Relaxed structures: R3m BaTiO3(11-20) on Fd-3m CoCr2O4(110)

2 cells of BaTiO3(11-20) on 1 of CoCr2O4(110), with [1-102] along [1-10]; the film is strained by +3.8% and +3.5% in the plane and −1.1% along its normal. The learned potential PET-MAD placed the film on the substrate, for up to three pairs of terminations. DFT then relaxed up to 6 Å on each side of the interface, with the rest of the substrate held and the rest of the film rigid, and the same atoms of each slab alone.

The strained slab of R3m BaTiO3(11-20) alone (14 Ba, 42 O and 14 Ti atoms), relaxed in r2SCAN+rVV10:
70
Lattice="5.8707 0 0 0 8.3025 0 0 0 33.6" pbc="T T F"
O 5.235 1.01 7.319
O 5.243 5.164 7.321
Ba 0.796 3.025 8.33
Ba 0.804 7.177 8.328
Ti 4.02 0.88 8.55
O 3.678 3.167 8.508
Ti 4.023 5.036 8.549
O 3.674 7.311 8.509
O 2.1 1.034 9.693
O 2.099 5.185 9.697
O 5.145 1.006 9.969
O 5.145 5.159 9.97
Ti 0.969 0.852 11.177
O 0.824 3.171 11.177
Ti 0.969 5.002 11.177
O 0.825 7.324 11.177
Ba 3.796 3.014 11.26
Ba 3.797 7.164 11.263
O 2.254 1.018 12.54
O 2.254 5.169 12.542
O 5.181 1.017 12.67
O 5.181 5.169 12.67
Ti 3.911 0.862 14.013
Ba 0.891 3.009 14.012
O 3.765 3.169 14.015
Ti 3.911 5.013 14.013
Ba 0.891 7.16 14.012
O 3.765 7.32 14.015
O 2.221 1.006 15.431
O 5.157 1.004 15.398
O 2.221 5.157 15.431
O 5.157 5.155 15.398
Ti 0.976 0.862 16.809
Ba 3.826 3.009 16.808
O 0.829 3.169 16.811
Ti 0.976 5.013 16.809
Ba 3.826 7.16 16.808
O 0.829 7.32 16.811
O 2.221 1.004 18.194
O 5.157 1.006 18.227
O 2.221 5.155 18.194
O 5.157 5.157 18.227
Ti 3.911 0.862 19.605
Ba 0.891 3.009 19.604
O 3.765 3.169 19.607
Ti 3.911 5.013 19.605
Ba 0.891 7.16 19.604
O 3.765 7.32 19.607
O 2.221 1.006 21.023
O 5.157 1.004 20.99
O 2.221 5.157 21.023
O 5.157 5.155 20.99
Ti 0.969 0.843 22.432
Ba 3.8 3.001 22.363
O 0.828 3.165 22.431
Ti 0.969 4.994 22.432
Ba 3.8 7.152 22.363
O 0.828 7.316 22.431
O 5.162 1.002 23.668
O 5.162 5.153 23.668
O 2.124 1.026 23.892
O 2.124 5.177 23.892
Ti 4.044 0.87 25.091
O 3.673 3.158 25.144
Ti 4.044 5.021 25.091
O 3.673 7.309 25.144
Ba 0.835 3.006 25.282
Ba 0.835 7.157 25.282
O 5.269 1.006 26.312
O 5.269 5.157 26.312
